Relaxed structures: amorphous SiO2/HfO2 with an oxide layer of 75% Tb and 25% Sr

Each slab has the added oxide between SiO2 below and HfO2 above. Learned potentials melted, quenched and relaxed it. DFT then relaxed only its middle, for up to 12 steps.

A slab (Hf24O107Si24Sr2Tb6), relaxed in r2SCAN:
163
Lattice="10.5 0 0 0 10.5 0 0 0 29" pbc="T T F"
O 8.34 2.939 5.132
O 9.342 5.638 5.372
O 2.795 9.296 5.562
O 4.373 0.968 5.72
O 0.444 3.66 5.73
O 0.24 7.899 5.696
Si 9.357 4.074 5.818
O 2.63 5.498 5.837
O 7.881 7.636 6.093
O 5.598 9.187 6.143
Si 9.432 7.019 6.239
O 2.979 3.093 6.337
O 5.832 3.13 6.261
Si 4.148 9.952 6.268
O 5.072 6.774 6.43
Si 1.552 8.604 6.435
Si 7.42 2.819 6.54
Si 1.805 4.212 6.462
Si 4.413 2.364 6.569
Si 6.339 7.835 6.707
Si 3.541 6.37 6.885
O 8.438 3.956 7.216
O 2.469 7.542 7.3
O 0.802 9.751 7.299
O 7.462 1.465 7.474
O 9.897 6.681 7.779
O 1.189 4.68 7.919
O 3.784 10.035 7.86
O 4.423 2.023 8.157
O 3.766 5.393 8.16
O 6.7 7.83 8.284
Si 0.62 0.262 8.538
O 9.77 1.144 8.524
O 1.883 1.278 8.539
Si 3.447 0.871 8.722
Si 0.252 5.694 8.78
Si 8.202 1.289 8.928
O 4.126 7.579 9.346
Si 3.185 6.23 9.494
O 1.575 6.441 9.567
Si 5.699 7.838 9.616
O 7.845 2.663 9.728
O 7.874 0.034 9.894
O 9.884 5.044 9.924
O 0.687 10.035 9.993
O 3.637 0.462 10.28
O 5.739 9.299 10.293
O 6.162 6.686 10.728
O 5.731 3.971 10.765
O 3.736 5.515 10.834
Si 6.844 2.845 10.988
Si 6.74 10.317 11.062
O 10.197 1.735 11.2
Si 0.352 0.315 11.4
O 6.247 1.372 11.356
Si 5.254 5.406 11.389
Tb 9.857 3.748 11.57
Si 3.194 10.385 11.716
O 3.044 8.779 11.964
O 1.8 0.619 12.175
O 7.784 3.394 12.192
O 10.004 9.787 12.257
O 6.951 9.613 12.497
O 4.158 0.483 12.868
O 5.517 5.58 12.958
O 2.417 6.419 13.011
O 2.972 3.746 13.233
Tb 7.252 7.276 13.232
O 0.452 4.472 13.322
Si 2.554 8.006 13.341
O 9.302 7.622 13.488
Si 1.979 4.957 13.6
Si 10.108 8.979 13.665
O 1.198 8.639 13.921
Hf 3.153 1.888 14.084
Tb 7.132 3.205 14.299
Tb 5.711 10.256 14.332
O 3.663 8.188 14.519
O 7.71 5.529 14.557
O 4.951 2.366 14.756
O 9.629 9.992 14.813
O 9.218 2.656 14.964
O 6.555 8.354 14.971
O 7.135 1.106 15.242
O 1.496 2.304 15.196
O 1.914 5.094 15.205
Sr 4.451 5.698 15.376
O 3.012 0.331 15.52
Hf 0.185 3.918 15.532
Hf 9.052 0.831 16.142
Si 7.827 5.364 16.176
O 6.672 4.179 16.317
Hf 3.289 8.869 16.505
O 9.39 5.089 16.554
O 5.174 10.099 16.913
Tb 5.832 1.977 16.96
O 4.748 7.54 16.975
Hf 6.555 8.38 17.019
Hf 1.918 1.447 17.076
O 7.506 6.622 17.152
O 2.22 7.444 17.334
O 8.092 9.83 17.268
O 0.2 0.399 17.367
O 3.641 2.656 17.41
O 0.561 3.173 17.357
O 8.095 2.169 17.567
O 2.807 10.187 18.121
Sr 9.69 6.673 18.697
O 5.799 3.443 18.866
O 6.396 8.849 19.053
O 6.387 0.965 19.175
O 1.663 1.901 19.218
O 1.183 5.194 19.207
Hf 4.695 10.076 19.168
Hf 3.892 3.18 19.305
Hf 0.397 3.456 19.336
Hf 2.558 6.834 19.273
Hf 7.945 10.136 19.281
Hf 7.625 2.848 19.363
O 9.031 4.349 19.626
Tb 0.941 10.107 19.574
O 1.084 8.003 19.657
O 9.144 1.385 19.892
O 3.733 5.078 19.868
O 3.852 8.386 19.879
O 9.216 8.756 19.856
O 4.029 1.305 19.98
O 2.468 3.155 21.522
O 7.72 3.155 21.512
O 2.47 6.654 21.523
O 7.721 6.654 21.512
O 2.468 10.157 21.523
O 7.719 10.156 21.513
O 4.994 3.15 21.717
O 10.247 3.152 21.712
O 4.995 6.65 21.716
O 10.248 6.652 21.71
O 4.994 10.15 21.717
O 10.246 10.15 21.714
Hf 3.881 1.401 22.009
Hf 9.133 1.401 21.997
Hf 3.881 4.9 22.009
Hf 9.133 4.901 21.997
Hf 3.883 8.4 22.008
Hf 9.134 8.4 21.997
Hf 6.471 3.15 23.099
Hf 1.216 3.15 23.105
Hf 6.47 6.649 23.098
Hf 1.216 6.65 23.104
Hf 1.216 10.15 23.105
Hf 6.47 10.149 23.099
O 0.07 1.401 23.525
O 2.511 1.404 23.482
O 5.324 1.4 23.53
O 7.763 1.403 23.469
O 0.069 4.902 23.526
O 2.511 4.901 23.48
O 5.323 4.9 23.53
O 7.763 4.902 23.468
O 0.069 8.399 23.527
O 2.511 8.403 23.479
O 5.323 8.399 23.53
O 7.762 8.402 23.467

A slab (Hf24O107Si24Sr2Tb6), relaxed in r2SCAN:
163
Lattice="10.5 0 0 0 10.5 0 0 0 29" pbc="T T F"
O 6.88 1.986 5.206
O 9.453 3.037 5.196
O 0.9 5.006 5.3
O 8.8 5.603 5.421
O 7.811 8.13 5.442
O 8.746 0.333 5.58
O 3.539 5.602 5.598
O 6.226 5.941 5.7
Si 8.409 1.913 5.782
Si 9.922 4.499 5.816
O 1.839 7.519 5.81
O 4.389 0.881 5.859
O 4.967 3.49 5.905
Si 7.684 6.596 6.043
Si 5.539 1.998 6.129
Si 2.026 5.938 6.064
O 10.185 8.838 6.129
O 2.057 10.131 6.111
Si 4.941 5.082 6.216
Si 8.664 9.329 6.19
Si 1.22 8.806 6.553
Si 3.386 0.126 6.9
O 8.416 2.32 7.353
O 10.035 4.465 7.445
O 3.985 9.291 7.586
O 5.978 1.661 7.675
O 1.813 5.718 7.664
O 7.998 6.759 7.657
O 8.048 9.364 7.71
O 4.933 5.23 7.82
O 3.024 1.074 8.144
O 1.68 3.224 8.242
O 1.264 8.725 8.175
Si 0.859 4.606 8.359
O 5.887 7.891 8.368
Si 7.259 2.281 8.469
Si 7.469 8.053 8.509
Si 4.512 8.521 8.887
Si 2.778 2.368 9.027
O 6.749 3.705 9.052
Si 5.249 4.322 9.104
O 4.168 3.138 9.242
O 3.583 7.279 9.406
O 10.093 10.332 9.38
Si 0.816 9.243 9.642
O 7.921 1.462 9.697
O 0.47 4.891 9.886
O 7.84 8.133 10.074
O 4.808 9.543 10.097
Si 9.217 0.752 10.361
O 5.094 5.27 10.389
O 2.294 1.991 10.537
O 0.149 8.005 10.518
O 1.956 9.835 10.519
Si 3.925 6.358 10.68
O 10.162 1.812 11.127
O 2.611 5.6 11.21
Si 1.115 5.029 11.363
Si 7.931 8.822 11.51
O 8.541 10.316 11.529
Tb 3.674 0.152 11.573
Si 1.151 2.076 11.748
O 4.552 7.206 11.869
Si 10.481 7.606 12.067
O 1.13 3.647 12.173
O 0.188 6.013 12.24
O 6.574 8.956 12.364
O 8.878 7.877 12.464
O 1.623 1.145 12.944
O 4.806 1.53 12.861
Si 5.241 8.18 12.915
O 0.912 8.408 13.108
O 4.15 9.25 13.444
Sr 6.87 1.358 13.896
O 5.761 7.297 14.167
O 8.99 2.931 14.648
Sr 3.357 1.38 14.736
Si 0.443 8.568 14.692
O 9.716 9.65 14.758
Tb 7.963 8.07 14.858
O 10.207 7.129 15.031
Tb 5.408 5.05 15.12
Tb 10.213 1.314 15.263
O 3.562 6.112 15.405
Tb 9.439 4.868 15.459
Tb 3.954 8.116 15.505
O 1.727 9.235 15.493
O 6.814 9.806 15.455
O 1.435 2.592 15.645
O 6.045 2.956 15.556
O 7.446 5.984 15.557
O 8.234 1.151 17.087
O 5.585 7.963 17.242
O 8.16 8.042 17.23
O 2.929 0.914 17.29
O 8.183 4.441 17.349
O 0.287 4.71 17.259
O 5.587 4.799 17.339
O 0.367 0.883 17.392
O 5.657 0.975 17.427
Hf 6.872 2.737 17.435
O 2.82 4.46 17.495
O 0.467 7.966 17.539
O 2.938 7.996 17.468
Hf 6.961 9.869 17.462
Hf 1.772 2.706 17.611
Hf 7.055 6.294 17.69
Hf 1.787 6.231 17.798
Hf 1.706 9.706 17.753
Hf 4.32 0.962 18.919
Hf 9.506 1.059 18.9
Hf 4.315 4.476 18.926
Hf 9.57 4.462 18.927
Hf 9.552 8.076 18.906
Hf 4.407 8.008 18.957
O 8.441 9.831 18.977
O 3.245 2.676 19.133
O 8.429 2.737 19.118
O 8.518 6.28 19.093
O 5.758 2.851 19.233
O 3.251 6.252 19.208
O 3.19 9.744 19.185
O 0.482 2.799 19.258
O 5.754 9.692 19.306
O 0.55 6.168 19.393
O 5.804 6.337 19.373
O 0.467 9.765 19.386
O 4.622 1.014 21.028
O 9.871 1.011 21.024
O 4.621 4.511 21.029
O 9.87 4.506 21.02
O 4.621 8.011 21.027
O 9.869 8.01 21.02
O 1.902 1.01 21.219
O 7.152 1.016 21.222
O 1.901 4.513 21.215
O 7.15 4.513 21.222
O 1.9 8.011 21.22
O 7.15 8.014 21.227
Hf 0.787 2.76 21.501
Hf 6.036 2.764 21.511
Hf 0.788 6.259 21.502
Hf 6.038 6.263 21.512
Hf 0.788 9.761 21.504
Hf 6.039 9.765 21.51
Hf 3.374 1.011 22.611
Hf 8.626 1.013 22.611
Hf 3.372 4.511 22.611
Hf 8.626 4.511 22.609
Hf 3.375 8.01 22.612
Hf 8.628 8.011 22.612
O 2.229 2.763 23.027
O 4.672 2.761 22.988
O 7.481 2.764 23.036
O 9.924 2.762 22.98
O 2.229 6.261 23.033
O 4.673 6.262 22.987
O 7.483 6.262 23.038
O 9.924 6.259 22.977
O 2.23 9.762 23.034
O 4.672 9.761 22.984
O 7.482 9.767 23.038
O 9.924 9.756 22.98

A slab (Hf24O107Si24Sr2Tb6), relaxed in r2SCAN:
163
Lattice="10.5 0 0 0 10.5 0 0 0 30" pbc="T T F"
O 8.882 0.385 5.377
O 0.942 1.291 5.47
O 3.593 0.827 5.604
O 0.524 9.231 5.599
O 6.196 0.616 5.689
O 0.556 6.672 5.831
Si 10.387 0.167 5.957
O 2.601 3.229 6.112
Si 7.65 1.052 6.222
Si 2.325 1.642 6.213
O 7.774 2.646 6.17
O 9.667 4.363 6.328
O 2.803 8.039 6.336
O 5.389 7.23 6.519
Si 1.197 8.036 6.452
Si 4.857 0.524 6.587
O 7.023 5.058 6.593
Si 8.195 3.984 6.949
O 4.294 5.002 6.923
Si 0.125 5.529 6.897
Si 5.708 5.776 7.18
Si 4.173 8.086 7.196
Si 2.924 4.26 7.327
O 4.696 9.592 7.289
O 10.269 0.291 7.567
O 1.544 5.079 7.557
O 7.701 0.554 7.774
O 2.305 1.253 7.816
O 4.858 1.587 7.845
O 9.619 6.216 7.991
O 0.794 8.129 8.049
O 8.339 3.732 8.545
O 8.791 8.791 8.471
Si 8.999 10.402 8.477
Si 3.509 1.893 8.723
O 3.242 3.494 8.732
O 3.883 7.493 8.69
Si 9.894 7.629 8.728
O 5.988 5.991 8.768
Si 4.804 6.624 9.684
O 9.254 0.185 10.039
O 6.767 2.351 10.142
Si 7.869 3.57 10.14
O 3.402 1.397 10.238
O 10.187 7.592 10.308
O 3.714 5.67 10.356
O 3.145 9.155 10.693
O 5.483 0.128 10.788
O 7.061 4.878 10.811
O 5.751 7.295 10.837
Si 3.884 0.008 11.032
O 9.011 3.234 11.221
Si 6.425 1.329 11.377
Tb 2.044 7.383 11.375
Tb 8.566 8.935 11.371
Si 6.65 6.205 11.689
Tb 4.049 4.068 11.823
O 7.61 0.473 12.027
O 7.902 6.986 12.245
Tb 9.546 1.478 12.52
O 5.793 2.414 12.496
O 2.201 3.458 12.469
O 3.695 0.396 12.596
O 5.659 5.589 12.843
O 3.195 6.141 12.804
O 0.336 7.124 12.859
O 1.808 9.116 13.094
O 1.282 1.16 13.239
O 9.717 9.547 13.158
Sr 9.326 5.245 13.371
Si 2.456 0.051 13.552
Si 1.472 2.784 13.721
Si 0.37 8.507 13.653
O 10.411 3.162 13.831
Si 4.376 6.076 13.893
O 8.235 1.611 14.355
Hf 6.609 2.655 14.424
O 4.577 7.492 14.602
O 4.308 4.698 14.744
O 2.879 0.068 15.056
O 2.193 2.826 15.14
O 7.474 4.275 15.056
O 6.862 8.625 15.238
O 0.55 8.255 15.26
O 1.689 5.695 15.447
O 5.781 1.21 15.453
O 9.656 6.068 15.651
Si 5.507 8.058 15.856
Tb 8.017 10.379 15.882
Si 0.584 6.717 15.984
O 10.263 0.16 16.171
Hf 2.919 4.359 16.366
Hf 4.09 0.843 16.454
Sr 9.998 2.753 16.54
O 4.711 9.221 16.692
Tb 7.751 5.807 16.777
O 5.687 6.712 16.779
O 4.128 2.783 17.101
Hf 0.733 9.502 17.35
O 8.146 1.293 17.521
O 0.953 7.336 17.472
O 8.367 7.885 17.511
O 1.57 3.613 17.688
O 3.175 5.967 17.701
O 2.554 10.221 17.74
O 8.99 4.515 18.043
O 5.241 0.737 18.221
O 5.905 4.504 18.361
Hf 4.915 6.163 18.715
Hf 4.341 9.485 18.793
O 9.976 9.777 18.893
Hf 5.165 2.679 18.95
O 5.59 8.039 18.992
Hf 1.785 6.35 19.326
Hf 8.633 1.063 19.397
O 10.403 2.059 19.394
Hf 8.6 8.236 19.377
Hf 1.663 2.93 19.557
O 3.295 1.625 19.664
O 3.376 4.623 19.715
O 10.266 6.942 19.681
O 3.043 7.946 19.655
O 7.037 2.42 19.848
Hf 9.306 5.133 19.812
O 7.603 6.359 19.928
O 7.493 9.898 19.938
O 0.781 4.698 20.112
O 4.958 6.328 20.948
O 4.876 9.886 20.852
O 4.92 2.901 21.065
O 8.36 4.454 21.505
Hf 3.85 1.094 21.639
O 8.379 1.154 21.562
O 2.481 6.388 21.613
O 8.303 8.123 21.589
O 2.441 2.884 21.656
Hf 3.932 4.629 21.688
Hf 3.859 8.114 21.66
O 2.582 9.856 21.708
Hf 6.834 2.854 21.913
Hf 6.833 6.358 21.913
Hf 6.834 9.855 21.916
O 5.944 1.105 22.538
O 5.946 4.606 22.531
O 5.943 8.105 22.54
O 10.419 2.846 22.569
O 10.418 6.351 22.572
O 10.418 9.849 22.581
Hf 9.356 1.103 23.285
Hf 9.358 4.604 23.273
Hf 9.356 8.104 23.281
O 2.996 1.101 23.459
Hf 1.67 2.851 23.506
O 2.998 4.605 23.457
Hf 1.671 6.352 23.508
O 3 8.104 23.469
Hf 1.671 9.849 23.511
O 8.142 2.853 23.632
O 8.14 6.348 23.628
O 8.139 9.849 23.638
O 0.631 4.599 24.345
O 0.63 1.104 24.355
O 0.629 8.098 24.353

A slab (Hf24O107Si24Sr2Tb6), relaxed in r2SCAN:
163
Lattice="10.5 0 0 0 10.5 0 0 0 29" pbc="T T F"
O 8.595 2.858 5.032
O 0.786 3.398 5.209
O 10.207 0.818 5.297
O 5.875 2.416 5.354
O 2.65 5.409 5.371
O 3.262 2.797 5.507
Si 10.053 2.413 5.635
O 3.583 8.041 5.581
O 1.741 9.798 5.573
O 4.184 0.282 5.793
Si 7.246 3.088 5.934
Si 2.167 3.931 5.912
Si 4.482 1.883 6.038
O 9.866 8.601 5.991
O 5.073 6.066 6.145
Si 0.245 10.005 6.107
O 7.181 4.684 6.216
Si 3.532 6.531 6.185
O 7.477 7.368 6.182
Si 3.209 9.513 6.168
Si 6.567 6.095 6.719
Si 8.673 8.107 7.015
O 10.048 2.59 7.245
O 7.49 2.323 7.343
O 2.063 4.099 7.546
O 4.572 2.184 7.627
O 2.935 6.519 7.705
O 0.291 10.341 7.697
O 3.147 9.309 7.771
O 8.343 9.506 7.81
Si 8.811 2.454 8.265
O 6.499 6.269 8.34
O 8.938 7.068 8.284
Si 2.335 5.307 8.617
Si 9.527 10.202 8.707
Si 4.085 2.673 9.117
O 8.978 1.155 9.211
O 8.687 3.765 9.163
Si 3.371 10.108 9.219
O 3.529 4.229 9.277
Si 7.648 6.915 9.305
O 3.24 1.248 9.397
O 4.756 9.526 9.806
O 1.304 5.331 9.88
O 7.131 8.32 9.875
O 2.122 9.533 10.039
O 9.939 9.496 10.086
O 5.29 2.756 10.209
O 8.143 5.967 10.502
Si 8.495 4.41 10.636
Si 5.973 9.039 10.784
Si 0.841 9.557 10.961
O 5.309 5.32 11.274
O 7.345 3.611 11.426
O 9.894 4.143 11.385
Si 0.978 4.559 11.358
Si 5.663 3.748 11.488
O 6.532 10.334 11.55
O 1.695 3.101 11.644
O 0.658 0.523 11.712
Sr 8.635 1.076 11.758
O 3.238 6.902 11.841
O 0.838 8.206 11.8
O 5.552 7.916 11.855
Si 4.78 6.536 12.264
O 3.087 0.811 12.542
Si 1.723 1.645 12.482
O 1.149 5.666 12.525
Si 1.843 7.176 12.635
O 5.091 3.129 12.827
Tb 5.251 0.936 13.092
O 7.427 1.628 13.558
O 5.015 6.128 13.775
O 1.146 1.774 13.97
O 1.984 7.867 14.042
Tb 2.339 9.958 14.8
O 4.563 10.288 14.8
Si 7.607 1.842 15.13
Tb 5.383 4.93 15.537
O 7.52 0.302 15.717
O 8.926 2.603 15.742
O 6.436 2.861 15.652
O 0.088 10.324 16.024
Tb 0.603 2.136 16.138
O 7.324 5.429 16.486
O 2.507 0.931 16.635
O 2.53 8.772 16.645
Tb 5.606 9.847 16.664
Sr 9.655 6.53 16.843
O 4.733 6.397 16.943
O 7.501 8.724 17.278
Hf 8.837 10.281 17.313
Hf 7.581 3.594 17.389
O 1.935 3.363 17.458
O 1.372 6.052 17.602
O 5.032 3.577 17.794
Hf 3.063 7.122 17.803
O 7.554 1.596 17.865
Hf 1.455 9.966 17.901
O 10.217 8.72 18.04
O 0.022 1.083 18.093
Hf 3.514 2.16 18.107
O 9.493 4.253 18.095
O 5.087 0.669 18.403
Tb 6.602 6.936 18.435
O 4.784 8.488 18.38
Hf 1.643 4.559 19.099
O 7.083 4.622 19.089
O 2.709 0.51 19.196
O 2.258 8.448 19.238
O 3.303 5.72 19.299
O 8.731 6.755 19.368
O 8.481 10.449 19.444
Hf 6.776 1.164 19.708
O 3.151 3.268 19.726
Hf 4.933 4.498 19.82
Hf 4.045 9.622 19.795
Hf 10.296 7.961 19.921
Hf 9.955 1.281 19.999
Hf 8.965 4.578 20.014
O 8.375 2.584 20.194
O 0.394 3.174 20.263
O 0.536 6.107 20.326
O 5.748 2.738 20.448
O 5.738 6.3 20.381
O 0.4 9.92 20.404
O 5.919 9.943 20.457
O 4.496 1.112 22.041
O 9.747 1.118 22.035
O 4.492 4.616 22.039
O 9.741 4.618 22.036
O 4.495 8.116 22.042
O 9.744 8.11 22.039
O 1.772 1.111 22.237
O 7.024 1.112 22.228
O 1.77 4.612 22.241
O 7.02 4.612 22.229
O 1.772 8.106 22.24
O 7.021 8.113 22.23
Hf 0.657 2.861 22.523
Hf 5.906 2.861 22.52
Hf 0.655 6.359 22.529
Hf 5.905 6.362 22.519
Hf 0.659 9.859 22.522
Hf 5.905 9.863 22.523
Hf 3.243 1.11 23.627
Hf 8.493 1.112 23.618
Hf 3.244 4.61 23.628
Hf 8.49 4.611 23.62
Hf 3.243 8.108 23.629
Hf 8.491 8.111 23.621
O 4.536 2.861 23.993
O 7.343 2.862 24.046
O 9.784 2.864 23.991
O 4.539 6.362 23.995
O 7.344 6.362 24.044
O 9.785 6.361 24
O 4.537 9.864 23.998
O 7.344 9.863 24.047
O 9.785 9.865 23.989
O 2.095 2.86 24.053
O 2.096 6.359 24.059
O 2.094 9.858 24.052

A slab (Hf24O107Si24Sr2Tb6), relaxed in r2SCAN:
163
Lattice="10.5 0 0 0 10.5 0 0 0 29" pbc="T T F"
O 2.804 2.815 5.148
O 8.186 3.61 5.129
O 5.684 2.677 5.295
O 4.209 0.537 5.359
O 9.304 6.249 5.385
O 7.726 0.898 5.513
O 0.268 4.088 5.469
O 0.856 7.983 5.57
Si 4.201 2.12 5.721
Si 7.235 2.443 5.803
Si 9.264 4.665 5.802
O 8.827 8.846 5.812
O 6.186 9.282 5.791
O 3.549 8.567 5.878
Si 1.425 3.113 6.039
Si 9.853 7.605 6.122
Si 4.667 9.713 6.179
Si 7.643 9.903 6.204
O 0.707 1.694 6.433
Si 2.077 8.446 6.554
O 1.689 9.894 7.158
O 4.124 2.274 7.326
O 7.365 2.613 7.426
O 1.978 3.761 7.425
O 8.797 4.752 7.357
Si 0.971 0.713 7.716
O 10.065 7.369 7.748
O 2.145 7.383 7.787
O 4.688 10.034 7.768
O 7.71 10.076 7.815
Si 2.926 2.761 8.293
Si 7.881 3.848 8.343
O 10.11 0.345 8.479
O 1.993 1.491 8.723
Si 0.854 7.152 8.751
Si 8.692 10.285 9.052
O 6.778 4.674 9.166
O 0.694 5.565 9.27
Si 4.455 10.18 9.334
O 9.176 3.489 9.368
O 3.073 3.547 9.732
O 4.684 1.231 9.773
O 9.214 9.062 9.926
O 3.001 9.713 9.859
O 7.993 0.84 10.067
Si 9.983 4.835 10.092
O 8.843 5.953 10.149
O 0.983 7.963 10.099
O 6.744 7.203 10.185
O 5.499 9.335 10.195
Si 7.251 5.689 10.407
O 4.241 5.724 10.786
Sr -0.001 1.857 10.877
Si 10.391 8.725 11.026
Si 3.68 4.278 11.102
Si 6.372 8.419 11.169
Si 4.644 1.544 11.384
Si 2.506 9.903 11.414
O 0.844 10.106 11.353
O 10.296 4.155 11.522
O 4.671 3.115 11.648
Si 7.55 0.589 11.671
O 7.07 5 11.829
O 7.52 9.442 11.79
O 3.252 0.813 11.905
O 6.029 1.019 12.011
O 9.824 7.97 12.251
O 8.665 1.434 12.434
O 2.829 8.691 12.356
O 2.832 4.605 12.546
O 5.821 7.787 12.525
Tb 3.877 6.877 12.59
Tb 8.516 4.044 13.088
Tb 8.152 7.912 13.724
Si 2.91 4.494 14.258
O 8.791 5.763 14.279
O 7.362 10.175 14.489
O 7.584 2.599 14.573
O 4.066 5.724 14.588
O 3.513 3.104 14.762
O 1.515 5.007 14.841
Si 8.11 1.078 14.939
O 9.902 8.227 14.951
O 9.693 0.77 15.105
O 6.556 7.722 15.327
O 5.111 0.83 15.717
Tb 10.394 6.252 15.723
O 4.277 8.564 15.901
Hf 5.114 6.645 16.125
Tb 3.126 1.368 16.158
Hf 6.174 9.603 16.185
Hf 10.278 9.68 16.216
O 1.768 10.127 16.156
Tb 5.914 2.894 16.308
O 7.51 1.114 16.516
O 6.315 5.135 16.822
O 0.969 7.759 17.034
O 8.308 9.132 16.977
Hf 2.73 8.714 17.303
O 3.883 2.915 17.572
O 8.963 6.365 17.619
O 3.782 6.815 17.782
O 3.936 10.353 17.87
O 10.051 0.284 18.006
O 9.377 3.282 17.97
O 6.035 8.251 18.004
O 6.886 2.979 18.332
Hf 8.223 1.405 18.384
Hf 7.86 4.786 18.39
Hf 8.053 7.979 18.521
O 6.821 0.149 18.998
O 1.524 4.466 19.069
O 1.767 9.156 19.12
O 6.887 6.265 19.33
Hf 3.168 3.284 19.351
Hf 4.971 6.789 19.426
O 1.485 1.83 19.467
Sr 0.819 6.828 19.527
Hf 4.957 10.401 19.526
Hf 10.496 3.352 19.605
Hf 0.532 0.016 19.729
O 9.414 8.658 19.894
O 4.111 5.037 19.995
O 9.293 4.961 20.013
O 4.16 1.621 20.095
O 9.398 1.57 20.096
O 4.326 8.555 20.101
O 2.499 3.34 21.694
O 7.75 3.348 21.697
O 2.505 6.846 21.693
O 7.753 6.845 21.698
O 7.754 10.345 21.698
O 2.503 10.352 21.697
O 5.028 3.344 21.891
O 10.278 3.346 21.893
O 5.031 6.846 21.894
O 10.28 6.844 21.887
O 5.032 10.346 21.888
O 10.28 10.345 21.895
Hf 3.913 1.594 22.181
Hf 9.166 1.595 22.181
Hf 3.917 5.095 22.177
Hf 9.164 5.095 22.181
Hf 3.918 8.597 22.179
Hf 9.166 8.594 22.181
Hf 1.251 3.344 23.28
Hf 6.499 3.344 23.281
Hf 1.252 6.843 23.276
Hf 6.503 6.844 23.284
Hf 1.252 10.345 23.282
Hf 6.501 10.345 23.281
O 2.546 5.094 23.647
O 2.546 8.597 23.648
O 0.103 1.596 23.709
O 2.545 1.596 23.657
O 5.352 1.594 23.707
O 7.793 1.597 23.652
O 0.105 5.098 23.706
O 5.354 5.095 23.706
O 7.796 5.097 23.656
O 0.105 8.592 23.707
O 5.355 8.598 23.709
O 7.796 8.595 23.654

A slab (Hf24O107Si24Sr2Tb6), relaxed in r2SCAN:
163
Lattice="10.5 0 0 0 10.5 0 0 0 29" pbc="T T F"
O 7.322 1.73 5.174
O 6.641 9.567 5.254
O 9.236 10.458 5.283
O 7.495 7.1 5.44
O 0.609 8.67 5.399
O 7.77 4.581 5.492
O 1.306 0.767 5.642
Si 7.697 0.242 5.726
O 10.034 6.24 5.705
O 4.83 7.526 5.841
O 2.22 6.694 5.899
Si 0.179 10.134 5.937
Si 6.352 8.117 5.986
O 3.028 2.708 6.113
Si 7.357 3.101 6.08
Si 8.454 5.959 6.082
O 4.219 4.967 6.202
Si 0.727 7.261 6.2
Si 3.73 6.478 6.466
O 5.844 3.1 6.698
Si 1.938 1.7 6.814
Si 4.263 3.494 6.869
O 8.655 2.882 7.009
O 7.672 0.173 7.36
O 0.671 2.4 7.615
O 6.643 8.289 7.569
O 0.143 10.117 7.567
O 8.443 6.073 7.715
O 0.541 7.594 7.8
O 2.887 0.908 7.901
O 3.634 6.554 8.064
Si 9.725 2.888 8.197
Si 7.491 9.409 8.369
O 3.903 3.24 8.461
Si 0.024 8.908 8.648
O 10.012 4.357 8.831
O 8.898 8.839 8.936
Si 3.417 1.857 9.159
Si 9.127 5.702 9.18
O 6.392 9.761 9.444
O 9.169 1.982 9.453
O 5.551 5.358 9.463
Si 4.191 6.234 9.534
O 4.586 1.114 9.98
O 0.795 9.255 9.973
O 3.055 5.267 10.115
O 10.242 6.455 10.101
O 2.322 2.516 10.222
O 7.911 5.811 10.268
Si 5.836 0.252 10.539
O 7.233 3.449 10.466
O 4.406 7.543 10.469
Si 6.605 4.928 10.624
Si 8.203 2.191 10.755
Si 2.564 4.013 10.946
O 7.1 1.062 11.025
Si 1.354 8.88 11.45
O 2.864 9.496 11.403
O 1.119 4.515 11.486
Si 0.425 6.058 11.552
O 1.52 7.282 11.621
Si 4.188 8.613 11.671
O 5.396 9.746 11.729
O 9.129 2.093 12.089
O 3.642 3.558 12.084
O 5.853 5.075 12.059
O 0.541 9.66 12.574
Sr 1.189 1.805 12.684
O 10.084 6.028 12.894
Si 4.519 4.655 12.995
O 3.464 5.825 13.232
O 4.329 8.146 13.177
Si 8.602 1.581 13.646
O 7.741 0.212 13.716
Tb 6.14 9.211 14.088
O 10.038 1.094 14.308
O 7.823 2.844 14.261
O 5.036 4.103 14.41
O 1.146 3.336 14.49
O 5.025 0.5 14.657
O 1.543 7.616 14.742
Tb 0.11 9.347 14.682
Tb 0.652 5.374 14.753
Hf 3.431 7.12 14.837
O 6.322 6.925 15.041
Tb 7.157 4.788 15.348
O 1.731 10.441 15.489
O 4.485 8.676 15.728
O 2.824 5.469 15.818
Hf 3.736 0.131 16.029
O 9.377 5.166 16.005
Sr 6.865 1.347 16.126
Tb 0.694 1.976 16.117
O 3.089 2.083 16.194
O 7.917 9.133 16.245
Hf 3.903 3.84 16.35
O 9.048 2.207 16.628
O 5.847 3.627 16.845
Hf 6.275 7.673 16.972
O 7.274 6.022 17.434
O 5.007 0.224 17.568
O 4.549 7.012 17.666
O 10.384 0.219 17.864
O 9.798 7.428 17.906
Hf 9.11 5.374 17.997
O 0.305 3.673 18.055
Hf 8.778 9.304 18.118
O 3.459 3.93 18.293
Hf 9.043 2.196 18.55
O 7.697 0.67 18.649
O 6.972 8.698 18.671
O 7.991 3.844 18.823
O 2.17 1.773 19.228
Tb 5.712 3.863 19.204
O 2.042 8.76 19.216
O 2.095 5.99 19.334
Hf 5.819 0.051 19.394
Hf 1.769 3.743 19.403
Hf 3.768 7.224 19.416
Hf 1.102 0.168 19.54
Hf 0.579 7.329 19.53
O 5.149 1.871 19.92
O 10.002 5.608 19.878
O 4.767 5.623 20.039
O 4.655 9.005 19.99
O 9.984 9.098 19.951
O 10.231 1.764 20.06
O 0.895 0.228 21.623
O 6.144 0.229 21.613
O 0.893 3.726 21.62
O 6.142 3.731 21.613
O 0.895 7.232 21.619
O 6.143 7.228 21.611
O 3.616 0.232 21.806
O 8.869 0.229 21.813
O 3.612 3.729 21.805
O 8.867 3.731 21.813
O 3.617 7.23 21.813
O 8.865 7.232 21.808
Hf 4.732 1.981 22.092
Hf 9.984 1.98 22.105
Hf 4.73 5.479 22.095
Hf 9.98 5.483 22.098
Hf 4.733 8.981 22.093
Hf 9.985 8.98 22.104
Hf 2.151 0.229 23.204
Hf 7.396 0.228 23.199
Hf 2.146 3.728 23.203
Hf 7.393 3.729 23.199
Hf 2.146 7.229 23.203
Hf 7.393 7.229 23.198
O 0.852 1.981 23.581
O 3.296 1.98 23.622
O 6.1 1.982 23.566
O 8.541 1.979 23.626
O 0.848 5.484 23.571
O 3.291 5.476 23.623
O 6.096 5.48 23.57
O 8.539 5.482 23.622
O 0.854 8.979 23.578
O 3.297 8.983 23.622
O 6.1 8.981 23.567
O 8.542 8.977 23.626
